Relaxed structures from a DFT study of these cases:
- bulk polar (Pca21) HfO2; stress-free
- bulk hcp Re; stress-free
- a shorted capacitor of polar (Pca21) HfO2 (001) between Re(0001) electrodes; 8 cation planes thick, hcp Re strained to fit the film, abrupt single-domain model

They can include metastable forms, forms that only their symmetry keeps from distorting, and reference structures, such as a clean host or a free molecule. Many lattices were held, and may come from another functional. Learned potentials proposed many of the starting structures, and made any amorphous part.

A periodic stack of film and electrode (16 Hf, 32 O and 24 Re atoms), relaxed in r2SCAN+rVV10 with its third lattice vector free:
72
Lattice="0 5.0118 0 -5.2214 0 0 -1.7904 -2.3807 33.8812" pbc="T T T"
Hf -2.873 2.381 0.016
Hf -0.25 4.753 0.026
O -1.964 0.713 0.672
O -4.572 1.409 0.687
O -1.307 3.332 1.196
O -3.921 3.811 1.199
Hf -5.118 2.408 2.518
Hf -2.506 4.739 2.514
O -0.739 0.683 3.146
O -3.349 1.451 3.147
O -1.437 3.358 3.735
O -4.047 3.79 3.735
Hf -5.458 -0.276 5.028
Hf -2.847 2.412 5.028
O -2.006 0.678 5.64
O -4.618 1.459 5.639
O -1.305 3.354 6.257
O -3.916 3.795 6.257
Hf -2.495 -0.277 7.538
Hf -5.105 2.415 7.538
O -0.719 0.673 8.138
O -3.329 1.466 8.138
O -1.419 3.354 8.773
O -4.03 3.797 8.772
Hf -5.453 -0.275 10.046
Hf -2.843 2.417 10.046
O -2.015 0.665 10.629
O -4.626 1.478 10.629
O -1.308 3.352 11.287
O -3.918 3.804 11.287
Hf -2.484 -0.271 12.548
Hf -5.095 2.417 12.548
O -5.898 0.638 13.085
O -3.288 1.508 13.085
O -1.397 3.341 13.805
O -4.008 3.816 13.805
Hf -5.467 -0.266 15.029
Hf -2.857 2.413 15.03
O -2.067 0.614 15.476
O -4.678 1.534 15.479
O -1.374 3.326 16.358
O -3.984 3.835 16.361
Hf -2.478 -0.273 17.501
Hf -5.096 2.422 17.504
O -5.992 0.71 17.855
O -3.379 1.442 17.858
Re -6.111 1.022 20.018
Re -3.488 1.151 20.011
Re -4.783 -1.379 20.075
Re -2.177 3.533 20.086
Re -6.118 -0.481 22.215
Re -3.497 -0.463 22.218
Re -4.817 2.005 22.152
Re -2.2 1.979 22.21
Re -4.824 -1.413 24.474
Re -2.217 -1.419 24.481
Re -6.129 1.098 24.501
Re -3.528 1.105 24.496
Re -6.139 -0.484 26.656
Re -3.532 -0.487 26.66
Re -4.834 2.038 26.683
Re -2.222 2.024 26.69
Re -4.85 -1.378 28.984
Re -2.243 -1.381 28.954
Re -6.145 1.101 28.981
Re -3.551 1.116 28.984
Re -2.231 2.034 31.03
Re -3.528 -0.534 31.123
Re -4.851 2.083 31.112
Re -6.158 -0.578 31.15
O -6.15 1.105 32.544
O -3.519 1.209 32.528
